Relaxed structures from a DFT study of Ni on Si's site at the Si core of the basal 90° Shockley partial in SiC (P63mc)

They can include metastable forms and reference structures, such as a clean host or a free molecule. Learned potentials proposed many of the starting structures, and made any amorphous part.

The defect in the dipole's cell (C448NiSi447, charge -1, net moment 1 μB), relaxed in r2SCAN:
896
Lattice="19.5527 -20.1928 -1.5565 17.7566 20.1928 1.5522 0 0 12.3107" pbc="T T T"
Si 8.974 -2.386 -0.186
C 8.889 -5.504 -0.064
C 17.574 -17.964 -0.015
Si 19.365 -17.342 -0.01
C 19.454 -15.449 -0.011
Si 15.936 -14.794 -0.012
Si 21.241 -14.824 -0.012
C 15.971 -12.902 -0.012
C 21.283 -12.922 -0.014
Si 14.206 -12.272 -0.013
Si 19.511 -12.288 -0.012
Si 24.853 -12.31 -0.02
C 14.206 -10.398 -0.013
C 19.52 -10.396 -0.012
C 24.865 -10.4 -0.015
Si 12.429 -9.79 -0.015
Si 17.742 -9.764 -0.012
Si 23.083 -9.756 -0.012
Si 28.432 -9.759 -0.017
C 12.412 -7.914 -0.02
C 17.72 -7.872 -0.011
C 23.075 -7.847 -0.01
C 28.44 -7.832 -0.01
Si 8.883 -7.354 -0.036
Si 14.171 -7.282 -0.013
Si 19.49 -7.24 -0.009
Si 24.857 -7.198 -0.009
Si 30.23 -7.199 -0.017
C 14.13 -5.404 -0.009
C 19.436 -5.351 -0.007
C 24.827 -5.292 -0.004
C 30.253 -5.283 -0.02
Si 10.644 -4.887 -0.02
Si 5.407 -4.813 -0.022
Si 15.875 -4.747 -0.006
Si 21.203 -4.706 -0.008
Si 32.07 -4.68 -0.012
Si 26.618 -4.616 0.023
C 10.652 -3.055 -0.009
C 5.489 -2.926 -0.019
C 15.775 -2.856 0.002
C 21.089 -2.812 -0.009
C 32.148 -2.775 -0.016
Si 13.99 -2.254 0.003
Si 3.787 -2.238 0.01
Si 19.272 -2.199 -0.003
Si 24.669 -2.121 0.011
Si 30.347 -2.095 -0.029
C 13.787 -0.366 0.028
C 19.064 -0.314 0.001
C 24.319 -0.258 -0.024
C 36.004 -0.302 -0.004
C 26.559 -2.696 0.079
C 4.053 -0.346 0.071
Si 5.93 0.243 0.122
Si 11.993 0.229 0.071
Ni 27.23 0.423 0.338
Si 9.407 0.204 1.201
C 8.071 -3.028 1.362
Si 25.197 0.497 1.436
C 8.969 2.095 1.412
C 20.229 -17.98 1.532
Si 22.037 -17.363 1.535
C 22.119 -15.467 1.528
C 16.806 -15.43 1.526
Si 23.919 -14.852 1.521
Si 18.582 -14.808 1.526
C 13.328 -12.877 1.527
C 18.623 -12.912 1.526
C 23.953 -12.94 1.521
Si 16.856 -12.28 1.526
Si 22.178 -12.296 1.525
C 11.55 -10.408 1.525
C 16.86 -10.396 1.526
C 22.19 -10.396 1.526
C 27.539 -10.41 1.522
Si 9.773 -9.808 1.522
Si 15.084 -9.775 1.526
Si 20.408 -9.762 1.528
Si 25.76 -9.754 1.524
C 9.765 -7.942 1.51
C 15.063 -7.891 1.525
C 20.39 -7.862 1.529
C 25.76 -7.835 1.529
Si 11.529 -7.325 1.525
Si 16.824 -7.255 1.529
Si 22.167 -7.226 1.53
Si 27.546 -7.184 1.533
C 6.256 -5.456 1.515
C 11.509 -5.463 1.529
C 16.773 -5.37 1.532
C 22.118 -5.333 1.532
C 27.549 -5.269 1.545
Si 8.028 -4.877 1.456
Si 13.242 -4.786 1.529
Si 18.528 -4.725 1.532
Si 23.894 -4.677 1.533
Si 29.369 -4.639 1.53
C 2.886 -2.871 1.541
C 13.168 -2.895 1.542
C 18.414 -2.833 1.535
C 23.781 -2.784 1.535
C 29.424 -2.74 1.529
Si 6.371 -2.358 1.525
Si 11.396 -2.311 1.526
Si 16.613 -2.216 1.542
Si 21.949 -2.178 1.533
Si 33.101 -2.167 1.526
C 21.713 -0.295 1.531
C 33.343 -0.276 1.501
Si 19.911 0.327 1.54
Si 35.147 0.338 1.524
Si 29.824 0.432 1.521
C 14.386 2.178 1.55
C 19.737 2.219 1.542
Si 5.181 2.796 1.544
Si 10.755 2.758 1.515
Si 16.16 2.821 1.546
Si 21.486 2.861 1.54
Si 31.843 2.898 1.541
C 5.249 4.697 1.535
C 10.689 4.66 1.53
C 16.071 4.712 1.542
C 21.403 4.747 1.545
C 31.921 4.786 1.541
Si 7.056 5.308 1.508
Si 12.472 5.316 1.539
Si 17.843 5.354 1.542
Si 23.159 5.394 1.548
Si 28.427 5.452 1.543
C 7.078 7.229 1.526
C 12.445 7.227 1.54
C 17.8 7.25 1.542
C 23.122 7.277 1.546
C 28.428 7.323 1.541
Si 10.655 7.855 1.537
Si 16.015 7.87 1.542
Si 21.347 7.883 1.543
Si 26.653 7.911 1.546
C 10.658 9.773 1.541
C 16.007 9.765 1.543
C 21.33 9.763 1.541
C 26.644 9.776 1.537
Si 14.229 10.405 1.543
Si 19.56 10.395 1.542
Si 24.869 10.381 1.539
C 14.25 12.311 1.546
C 19.571 12.286 1.543
C 24.866 12.25 1.534
Si 16.038 12.932 1.546
Si 21.347 12.897 1.541
C 16.092 14.826 1.549
C 21.388 14.78 1.542
Si 17.887 15.451 1.549
Si 27.611 -2.062 1.615
C 11.156 -0.42 1.592
C 1.342 -0.317 1.55
C 16.396 -0.331 1.559
Si 3.149 0.302 1.567
Si 14.575 0.285 1.583
C 3.352 2.194 1.55
C 24.963 2.338 1.554
C 30.07 2.31 1.555
Si 26.718 2.937 1.57
C 26.674 4.827 1.573
C 18 17.347 1.555
Si 16.248 17.997 1.552
C 6.744 -0.523 1.758
C 28.038 -0.246 1.894
C 8.277 -0.527 2.471
Si 8.807 -2.358 2.905
Si 8.882 -7.341 3.044
C 8.878 -5.479 3.019
Si 10.617 -4.831 3.049
C 24.432 -0.244 3.01
C 30.771 -0.23 3.003
Si 22.575 0.357 3.049
Si 32.529 0.368 3.044
Si 7.942 2.719 2.971
C 7.955 4.641 3.025
C 17.572 -17.963 3.063
Si 19.362 -17.341 3.067
C 19.452 -15.448 3.066
Si 15.95 -14.779 3.066
Si 21.24 -14.823 3.065
C 15.979 -12.894 3.066
C 21.282 -12.921 3.064
Si 14.208 -12.276 3.067
Si 19.51 -12.288 3.066
Si 24.855 -12.312 3.057
C 14.207 -10.401 3.066
C 19.52 -10.396 3.066
C 24.866 -10.401 3.063
Si 12.432 -9.794 3.063
Si 17.741 -9.766 3.066
Si 23.083 -9.757 3.065
Si 28.432 -9.758 3.063
C 12.418 -7.924 3.058
C 17.719 -7.873 3.068
C 23.074 -7.848 3.068
C 28.44 -7.831 3.072
Si 14.173 -7.283 3.063
Si 19.489 -7.241 3.069
Si 24.856 -7.201 3.068
Si 30.23 -7.199 3.073
C 14.133 -5.405 3.064
C 19.435 -5.352 3.071
C 24.826 -5.296 3.071
C 30.254 -5.282 3.08
Si 5.408 -4.819 3.064
Si 15.875 -4.745 3.071
Si 21.201 -4.708 3.071
Si 32.077 -4.687 3.072
Si 26.614 -4.622 3.076
C 5.494 -2.94 3.072
C 10.575 -2.936 3.056
C 15.771 -2.852 3.078
C 21.083 -2.816 3.072
C 32.164 -2.792 3.076
C 26.551 -2.702 3.089
Si 3.782 -2.248 3.08
Si 13.981 -2.247 3.086
Si 19.269 -2.199 3.075
Si 24.681 -2.128 3.053
Si 30.382 -2.093 3.063
C 13.702 -0.365 3.14
C 3.971 -0.35 3.109
C 19.055 -0.315 3.072
C 35.995 -0.3 3.072
Si 5.764 0.24 3.146
Si 0.497 0.321 3.092
Si 17.255 0.311 3.085
C 6.068 2.131 3.067
C 11.665 2.12 3.086
C 17.077 2.204 3.082
C 22.372 2.243 3.08
C 32.704 2.261 3.073
Si 13.457 2.783 3.089
Si 18.834 2.842 3.078
Si 24.101 2.909 3.096
Si 34.477 2.871 3.074
Si 29.278 3.005 3.099
C 13.379 4.681 3.08
C 18.745 4.729 3.08
C 24.041 4.786 3.094
C 29.303 4.859 3.084
Si 9.76 5.28 3.064
Si 15.16 5.335 3.082
Si 20.507 5.371 3.081
Si 25.794 5.434 3.097
Si 31.07 5.439 3.08
C 9.759 7.208 3.074
C 15.123 7.239 3.081
C 20.465 7.261 3.081
C 25.772 7.307 3.088
Si 7.978 7.864 3.069
Si 13.334 7.862 3.081
Si 18.686 7.877 3.081
Si 23.999 7.898 3.083
Si 29.31 7.918 3.08
C 13.332 9.768 3.082
C 18.673 9.765 3.081
C 23.984 9.768 3.078
Si 11.552 10.422 3.08
Si 16.899 10.4 3.082
Si 22.213 10.388 3.08
C 11.566 12.346 3.084
C 16.918 12.298 3.083
C 22.217 12.27 3.079
Si 18.698 12.918 3.083
Si 23.99 12.867 3.072
Si 13.363 12.957 3.083
C 18.751 14.808 3.086
C 13.405 14.857 3.084
Si 20.536 15.427 3.084
Si 15.214 15.472 3.086
C 15.318 17.37 3.088
Si 18.907 17.98 3.094
Si 11.823 0.22 3.187
C 27.542 2.38 3.172
Si 27.867 0.571 3.537
Si 8.339 0.213 4.293
C 8.057 -3.006 4.495
Si 29.968 0.548 4.502
C 8.796 2.081 4.502
C 20.229 -17.978 4.606
Si 22.035 -17.36 4.61
C 22.119 -15.465 4.603
C 16.806 -15.432 4.605
Si 18.583 -14.809 4.606
Si 23.918 -14.85 4.596
C 13.323 -12.886 4.606
C 18.624 -12.912 4.605
C 23.953 -12.939 4.596
Si 16.857 -12.28 4.606
Si 22.178 -12.296 4.602
C 11.55 -10.407 4.602
C 16.86 -10.395 4.606
C 22.19 -10.396 4.604
C 27.539 -10.411 4.598
Si 9.773 -9.808 4.596
Si 15.084 -9.773 4.604
Si 20.409 -9.761 4.605
Si 25.76 -9.754 4.603
C 9.766 -7.943 4.583
C 15.062 -7.888 4.604
C 20.392 -7.861 4.607
C 25.759 -7.833 4.608
Si 11.528 -7.322 4.588
Si 16.824 -7.255 4.606
Si 22.169 -7.223 4.607
Si 27.543 -7.178 4.612
C 6.256 -5.462 4.596
C 11.507 -5.457 4.582
C 16.772 -5.37 4.609
C 22.123 -5.327 4.61
C 27.532 -5.248 4.624
Si 8.02 -4.868 4.555
Si 13.248 -4.797 4.603
Si 18.527 -4.725 4.61
Si 23.902 -4.67 4.609
Si 29.333 -4.598 4.609
C 2.888 -2.865 4.62
C 13.182 -2.916 4.613
C 18.413 -2.833 4.614
C 23.804 -2.77 4.606
C 29.329 -2.627 4.607
Si 11.416 -2.364 4.626
Si 6.375 -2.299 4.608
Si 16.614 -2.216 4.617
Si 21.953 -2.174 4.607
Si 33.116 -2.17 4.604
C 1.356 -0.317 4.64
C 16.409 -0.33 4.623
C 21.702 -0.293 4.581
C 33.348 -0.278 4.597
Si 14.6 0.287 4.64
Si 19.902 0.327 4.602
Si 35.148 0.339 4.611
Si 25.118 0.383 4.618
C 3.366 2.188 4.634
C 14.402 2.181 4.623
C 19.728 2.219 4.615
C 24.964 2.283 4.64
C 30.15 2.401 4.627
Si 10.685 2.685 4.598
Si 5.201 2.782 4.627
Si 16.167 2.824 4.62
Si 21.475 2.862 4.615
Si 31.894 2.941 4.619
C 10.656 4.619 4.61
C 5.256 4.686 4.615
C 16.075 4.714 4.619
C 21.398 4.749 4.619
C 31.944 4.815 4.619
Si 7.064 5.294 4.587
Si 12.455 5.296 4.616
Si 17.845 5.355 4.619
Si 23.149 5.408 4.621
Si 28.426 5.45 4.63
C 7.08 7.221 4.603
C 12.437 7.216 4.617
C 17.801 7.251 4.62
C 23.118 7.286 4.62
C 28.427 7.32 4.623
Si 10.653 7.856 4.614
Si 16.016 7.871 4.619
Si 21.343 7.887 4.62
Si 26.652 7.912 4.623
C 10.657 9.773 4.617
C 16.007 9.766 4.62
C 21.328 9.766 4.619
C 26.644 9.775 4.614
Si 14.229 10.407 4.62
Si 19.558 10.395 4.62
Si 24.869 10.383 4.615
C 14.249 12.314 4.621
C 19.57 12.286 4.621
C 24.867 12.255 4.611
Si 16.038 12.933 4.622
Si 21.346 12.897 4.619
C 16.092 14.827 4.624
C 21.387 14.779 4.62
Si 17.887 15.452 4.625
C 17.999 17.35 4.631
Si 16.245 17.997 4.628
Si 27.368 -2.061 4.674
C 6.593 -0.403 4.687
Si 3.176 0.297 4.666
Si 26.675 2.979 4.677
C 26.663 4.84 4.65
C 11.026 -0.534 4.836
C 26.872 -0.238 4.848
C 9.483 -0.554 5.513
Si 8.974 -2.386 5.97
C 17.58 -17.964 6.141
Si 19.368 -17.342 6.146
C 19.456 -15.449 6.144
Si 15.938 -14.794 6.143
Si 21.242 -14.824 6.144
C 15.971 -12.902 6.143
C 21.284 -12.922 6.142
Si 14.205 -12.274 6.143
Si 19.512 -12.288 6.143
Si 24.853 -12.31 6.135
C 14.205 -10.399 6.142
C 19.521 -10.395 6.144
C 24.865 -10.4 6.141
Si 12.429 -9.789 6.14
Si 17.742 -9.764 6.144
Si 23.083 -9.756 6.143
Si 28.433 -9.761 6.138
C 12.412 -7.914 6.136
C 17.72 -7.871 6.145
C 23.074 -7.847 6.146
C 28.442 -7.835 6.144
Si 8.883 -7.354 6.119
Si 14.171 -7.281 6.143
Si 19.49 -7.24 6.146
Si 24.857 -7.198 6.147
Si 30.233 -7.204 6.136
C 8.889 -5.503 6.091
C 14.13 -5.403 6.146
C 19.435 -5.35 6.149
C 30.259 -5.289 6.132
Si 10.644 -4.887 6.136
Si 5.407 -4.813 6.133
Si 15.875 -4.747 6.149
Si 21.201 -4.705 6.148
Si 32.078 -4.687 6.142
C 10.653 -3.055 6.146
C 5.488 -2.926 6.136
C 21.084 -2.811 6.147
C 32.162 -2.784 6.138
Si 30.373 -2.104 6.127
C 24.231 -0.262 6.118
C 36.004 -0.302 6.147
C 30.667 -0.217 6.087
Si 22.492 0.349 6.137
Si 32.499 0.371 6.126
C 11.692 2.122 6.142
Si 7.953 2.723 6.09
C 7.958 4.644 6.125
Si 9.76 5.283 6.144
Si 7.978 7.863 6.146
C 24.827 -5.29 6.154
Si 26.617 -4.62 6.186
C 15.776 -2.855 6.157
C 26.56 -2.693 6.246
Si 13.991 -2.253 6.159
Si 3.787 -2.238 6.165
Si 19.269 -2.197 6.151
Si 24.642 -2.116 6.175
C 13.788 -0.365 6.183
C 4.052 -0.346 6.226
C 19.058 -0.312 6.153
Si 11.994 0.229 6.226
Si 0.493 0.323 6.165
Si 17.247 0.311 6.166
C 6.098 2.14 6.183
C 17.073 2.204 6.162
C 22.348 2.246 6.153
C 32.704 2.259 6.155
C 27.513 2.357 6.228
Si 13.47 2.795 6.153
Si 18.832 2.84 6.158
Si 24.069 2.933 6.156
Si 29.268 2.949 6.177
Si 34.481 2.869 6.158
C 13.385 4.688 6.155
C 18.745 4.728 6.158
C 24.029 4.804 6.157
C 29.294 4.825 6.168
Si 15.164 5.338 6.157
Si 20.507 5.37 6.159
Si 25.784 5.446 6.178
Si 31.063 5.427 6.159
C 9.76 7.21 6.151
C 15.125 7.24 6.158
C 20.465 7.261 6.159
C 25.769 7.314 6.165
Si 13.336 7.861 6.155
Si 18.686 7.877 6.159
Si 23.995 7.901 6.16
Si 29.31 7.921 6.158
C 13.334 9.766 6.157
C 18.672 9.765 6.159
C 23.983 9.77 6.155
Si 11.555 10.417 6.157
Si 16.899 10.4 6.159
Si 22.211 10.389 6.157
C 11.572 12.334 6.16
C 16.917 12.299 6.161
C 22.216 12.27 6.157
Si 18.698 12.919 6.16
Si 23.99 12.865 6.152
Si 13.366 12.952 6.161
C 18.751 14.81 6.163
C 13.413 14.851 6.164
Si 20.536 15.43 6.162
Si 15.219 15.469 6.164
C 15.328 17.367 6.167
Si 18.909 17.98 6.173
Si 5.93 0.243 6.277
Si 27.163 0.54 6.547
Si 9.407 0.204 7.357
C 8.071 -3.028 7.517
Si 8.028 -4.877 7.612
Si 25.072 0.536 7.583
C 8.969 2.096 7.568
C 20.23 -17.98 7.689
Si 22.037 -17.363 7.691
C 22.119 -15.467 7.684
C 16.807 -15.431 7.681
Si 23.919 -14.852 7.677
Si 18.583 -14.808 7.682
C 13.327 -12.879 7.682
C 18.624 -12.911 7.681
C 23.953 -12.94 7.676
Si 16.856 -12.28 7.681
Si 22.178 -12.296 7.68
C 11.55 -10.407 7.68
C 16.86 -10.396 7.681
C 22.19 -10.396 7.682
C 27.54 -10.411 7.677
Si 9.773 -9.807 7.678
Si 15.084 -9.774 7.681
Si 20.408 -9.761 7.683
Si 25.76 -9.755 7.68
C 9.764 -7.941 7.666
C 15.063 -7.891 7.68
C 20.39 -7.862 7.685
C 25.761 -7.835 7.684
Si 11.529 -7.325 7.68
Si 16.824 -7.255 7.684
Si 22.167 -7.225 7.685
Si 27.549 -7.19 7.687
C 6.255 -5.456 7.67
C 11.509 -5.462 7.684
C 16.773 -5.369 7.687
C 22.117 -5.331 7.688
C 27.557 -5.277 7.697
Si 13.242 -4.786 7.685
Si 18.528 -4.724 7.688
Si 23.892 -4.674 7.691
Si 29.383 -4.656 7.686
C 2.885 -2.87 7.696
C 13.168 -2.895 7.697
C 18.415 -2.831 7.692
C 23.772 -2.782 7.696
C 29.456 -2.762 7.686
Si 6.371 -2.358 7.681
Si 11.397 -2.311 7.681
Si 16.614 -2.215 7.698
Si 21.941 -2.173 7.692
Si 33.112 -2.171 7.682
C 11.157 -0.42 7.748
C 1.34 -0.316 7.706
C 16.399 -0.329 7.716
C 21.685 -0.292 7.689
C 33.361 -0.279 7.66
Si 3.148 0.302 7.722
Si 14.576 0.285 7.739
Si 19.897 0.328 7.697
Si 35.157 0.337 7.681
Si 29.933 0.393 7.676
C 3.352 2.194 7.706
C 14.387 2.178 7.706
C 19.727 2.22 7.698
C 30.088 2.29 7.71
C 24.909 2.393 7.706
Si 5.18 2.796 7.699
Si 10.755 2.758 7.67
Si 16.161 2.821 7.702
Si 21.474 2.864 7.697
Si 31.858 2.894 7.698
C 5.249 4.697 7.69
C 10.69 4.66 7.686
C 16.072 4.712 7.698
C 21.398 4.749 7.7
C 31.923 4.783 7.697
C 26.664 4.855 7.723
Si 7.056 5.308 7.663
Si 12.472 5.316 7.694
Si 17.844 5.354 7.698
Si 23.15 5.403 7.705
Si 28.425 5.46 7.702
C 7.078 7.229 7.681
C 12.445 7.227 7.695
C 17.801 7.25 7.698
C 23.119 7.284 7.7
C 28.426 7.327 7.696
Si 10.656 7.855 7.692
Si 16.016 7.87 7.698
Si 21.344 7.886 7.699
Si 26.651 7.917 7.701
C 10.659 9.772 7.696
C 16.007 9.765 7.698
C 21.328 9.765 7.697
C 26.644 9.78 7.692
Si 14.229 10.404 7.698
Si 19.558 10.396 7.698
Si 24.867 10.382 7.694
C 14.25 12.31 7.7
C 19.57 12.287 7.699
C 24.865 12.251 7.689
Si 16.038 12.931 7.7
Si 21.346 12.898 7.696
C 16.093 14.825 7.702
C 21.387 14.781 7.697
Si 17.888 15.451 7.703
C 18 17.347 7.709
Si 16.249 17.996 7.705
Si 27.661 -2.093 7.757
Si 26.662 2.997 7.755
C 6.744 -0.523 7.913
C 28.179 -0.244 7.861
C 8.277 -0.527 8.626
Si 8.807 -2.358 9.06
Si 7.942 2.719 9.127
C 17.571 -17.963 9.222
Si 19.362 -17.341 9.225
C 19.452 -15.448 9.222
Si 15.948 -14.781 9.22
Si 21.239 -14.823 9.221
C 15.978 -12.895 9.221
C 21.282 -12.921 9.219
Si 14.209 -12.275 9.222
Si 19.51 -12.288 9.221
Si 24.855 -12.312 9.213
C 14.208 -10.4 9.22
C 19.52 -10.396 9.222
C 24.866 -10.401 9.218
Si 12.432 -9.794 9.219
Si 17.741 -9.766 9.222
Si 23.084 -9.757 9.221
Si 28.433 -9.76 9.219
C 12.418 -7.924 9.214
C 17.72 -7.873 9.223
C 23.075 -7.848 9.223
C 28.442 -7.835 9.227
Si 8.882 -7.341 9.2
Si 14.173 -7.283 9.218
Si 19.489 -7.24 9.224
Si 24.857 -7.2 9.223
Si 30.233 -7.204 9.23
C 8.878 -5.479 9.174
C 14.133 -5.405 9.219
C 19.435 -5.351 9.227
C 24.829 -5.295 9.224
C 30.261 -5.291 9.238
Si 5.407 -4.819 9.219
Si 10.617 -4.831 9.204
Si 15.875 -4.745 9.226
Si 21.201 -4.706 9.228
Si 32.083 -4.694 9.228
Si 26.62 -4.624 9.223
C 5.494 -2.94 9.228
C 10.575 -2.936 9.211
C 15.772 -2.852 9.234
C 21.083 -2.814 9.232
C 32.18 -2.801 9.232
C 26.569 -2.71 9.216
Si 3.782 -2.248 9.235
Si 13.982 -2.247 9.241
Si 19.27 -2.198 9.233
Si 24.687 -2.107 9.203
Si 30.406 -2.109 9.227
C 19.057 -0.314 9.237
C 35.995 -0.301 9.234
C 24.378 -0.23 9.165
C 30.813 -0.248 9.177
Si 0.498 0.321 9.25
Si 17.257 0.311 9.246
Si 22.56 0.358 9.207
Si 32.553 0.362 9.211
C 6.068 2.131 9.222
C 11.665 2.12 9.241
C 17.077 2.205 9.24
C 22.356 2.247 9.237
C 32.712 2.257 9.23
Si 13.457 2.783 9.245
Si 18.834 2.842 9.237
Si 34.482 2.871 9.231
Si 29.274 2.997 9.244
C 7.955 4.641 9.181
C 13.38 4.681 9.236
C 18.746 4.729 9.237
C 29.302 4.854 9.233
Si 9.76 5.279 9.22
Si 15.161 5.335 9.238
Si 20.508 5.371 9.239
Si 31.069 5.437 9.235
C 9.759 7.208 9.229
C 15.124 7.239 9.237
C 20.466 7.261 9.238
C 25.769 7.318 9.241
Si 7.978 7.863 9.224
Si 13.335 7.861 9.236
Si 18.687 7.877 9.237
Si 23.995 7.902 9.24
Si 29.31 7.92 9.236
C 13.332 9.768 9.237
C 18.672 9.765 9.237
C 23.982 9.771 9.234
Si 11.553 10.42 9.235
Si 16.899 10.4 9.237
Si 22.211 10.389 9.235
C 11.568 12.343 9.239
C 16.917 12.298 9.239
C 22.216 12.271 9.235
Si 18.698 12.918 9.239
Si 23.99 12.867 9.228
Si 13.364 12.953 9.238
C 18.751 14.808 9.241
C 13.409 14.852 9.239
Si 20.536 15.427 9.239
Si 15.218 15.469 9.241
C 15.326 17.366 9.243
Si 18.906 17.98 9.249
C 13.703 -0.365 9.296
C 3.97 -0.35 9.265
Si 5.764 0.24 9.301
Si 11.824 0.22 9.342
C 27.528 2.383 9.283
Si 24.077 2.93 9.259
C 24.031 4.805 9.253
Si 25.785 5.449 9.259
Si 27.856 0.561 9.559
Si 8.339 0.213 10.448
Si 29.935 0.549 10.629
C 9.765 -7.944 10.738
Si 11.528 -7.322 10.744
C 11.507 -5.457 10.737
Si 8.02 -4.868 10.711
C 8.056 -3.006 10.651
C 8.796 2.081 10.657
Si 7.064 5.294 10.743
C 20.228 -17.978 10.762
Si 22.034 -17.36 10.765
C 22.118 -15.465 10.758
C 16.803 -15.433 10.76
Si 18.581 -14.81 10.762
Si 23.918 -14.85 10.752
C 13.327 -12.882 10.76
C 18.623 -12.913 10.76
C 23.953 -12.939 10.752
Si 16.856 -12.28 10.761
Si 22.178 -12.296 10.757
C 11.55 -10.408 10.758
C 16.86 -10.396 10.761
C 22.19 -10.396 10.759
C 27.539 -10.411 10.754
Si 9.773 -9.809 10.753
Si 15.084 -9.773 10.759
Si 20.409 -9.761 10.76
Si 25.76 -9.754 10.758
C 15.062 -7.888 10.759
C 20.392 -7.86 10.762
C 25.76 -7.833 10.762
Si 16.824 -7.255 10.761
Si 22.17 -7.222 10.762
Si 27.543 -7.177 10.766
C 6.256 -5.462 10.752
C 16.772 -5.37 10.765
C 22.125 -5.326 10.764
C 27.533 -5.251 10.775
Si 13.248 -4.797 10.759
Si 18.527 -4.725 10.766
Si 23.906 -4.667 10.763
Si 29.333 -4.598 10.761
C 2.888 -2.865 10.776
C 13.182 -2.917 10.769
C 18.413 -2.833 10.771
C 23.814 -2.766 10.759
C 29.332 -2.634 10.754
Si 11.415 -2.364 10.781
Si 6.375 -2.299 10.763
Si 16.615 -2.216 10.774
Si 21.963 -2.173 10.764
Si 33.116 -2.17 10.766
Si 27.361 -2.042 10.809
C 6.593 -0.403 10.843
C 1.356 -0.317 10.797
C 16.41 -0.33 10.782
C 21.722 -0.292 10.755
C 26.853 -0.269 10.798
C 33.346 -0.278 10.77
Si 3.176 0.297 10.822
Si 14.601 0.287 10.797
Si 19.913 0.327 10.769
Si 35.146 0.339 10.776
Si 25.171 0.393 10.752
C 3.366 2.188 10.79
C 14.402 2.181 10.779
C 19.731 2.219 10.777
C 24.966 2.289 10.773
C 30.143 2.397 10.77
Si 10.685 2.685 10.754
Si 5.201 2.782 10.783
Si 16.168 2.824 10.777
Si 21.478 2.861 10.777
Si 31.885 2.937 10.77
Si 26.687 2.966 10.831
C 10.656 4.619 10.765
C 5.256 4.686 10.77
C 16.076 4.714 10.775
C 21.4 4.748 10.779
C 26.663 4.843 10.788
C 31.943 4.813 10.771
Si 12.455 5.296 10.771
Si 17.846 5.355 10.776
Si 23.152 5.408 10.786
Si 28.425 5.449 10.783
C 7.08 7.221 10.759
C 12.437 7.216 10.773
C 17.801 7.251 10.776
C 23.118 7.286 10.781
C 28.428 7.321 10.775
Si 10.654 7.855 10.769
Si 16.016 7.871 10.775
Si 21.344 7.887 10.777
Si 26.652 7.911 10.78
C 10.658 9.772 10.773
C 16.007 9.766 10.776
C 21.328 9.766 10.775
C 26.644 9.775 10.77
Si 14.23 10.406 10.776
Si 19.558 10.395 10.776
Si 24.869 10.383 10.772
C 14.249 12.313 10.778
C 19.57 12.286 10.777
C 24.866 12.255 10.766
Si 16.038 12.932 10.778
Si 21.345 12.897 10.775
C 16.092 14.826 10.78
C 21.387 14.779 10.776
Si 17.888 15.452 10.781
C 18 17.35 10.788
Si 16.246 17.996 10.786
C 11.026 -0.534 10.992
C 9.483 -0.554 11.668
C 30.598 -0.204 12.247
Si 7.953 2.723 12.245
Si 0.492 0.323 12.323
Si 17.25 0.311 12.323
Si 22.543 0.353 12.303
Si 32.463 0.376 12.286
C 6.099 2.14 12.338
C 11.691 2.122 12.297
C 17.075 2.204 12.319
C 22.369 2.244 12.314
C 32.69 2.26 12.311
C 27.527 2.386 12.342
Si 13.469 2.795 12.309
Si 18.835 2.839 12.316
Si 24.104 2.91 12.308
Si 34.472 2.868 12.313
Si 29.248 2.955 12.317
C 7.959 4.644 12.28
C 13.384 4.688 12.311
C 18.746 4.728 12.316
C 24.041 4.788 12.319
C 29.302 4.837 12.317
Si 9.76 5.283 12.299
Si 15.164 5.339 12.312
Si 20.508 5.369 12.317
Si 25.798 5.429 12.334
Si 31.063 5.431 12.312
C 9.76 7.21 12.307
C 15.125 7.24 12.313
C 20.465 7.26 12.316
C 25.773 7.305 12.322
Si 7.978 7.863 12.301
Si 13.336 7.861 12.311
Si 18.686 7.877 12.315
Si 24 7.897 12.318
Si 29.311 7.919 12.313
C 13.334 9.766 12.313
C 18.673 9.765 12.315
C 23.985 9.768 12.312
Si 11.555 10.417 12.314
Si 16.899 10.4 12.315
Si 22.213 10.387 12.313
C 11.572 12.333 12.318
C 16.917 12.299 12.317
C 22.217 12.269 12.312
Si 18.698 12.919 12.316
Si 23.991 12.864 12.307
Si 13.366 12.952 12.319
C 18.751 14.809 12.319
C 13.413 14.851 12.323
Si 20.536 15.43 12.318
Si 15.218 15.469 12.321
C 15.328 17.367 12.325
Si 18.908 17.98 12.33
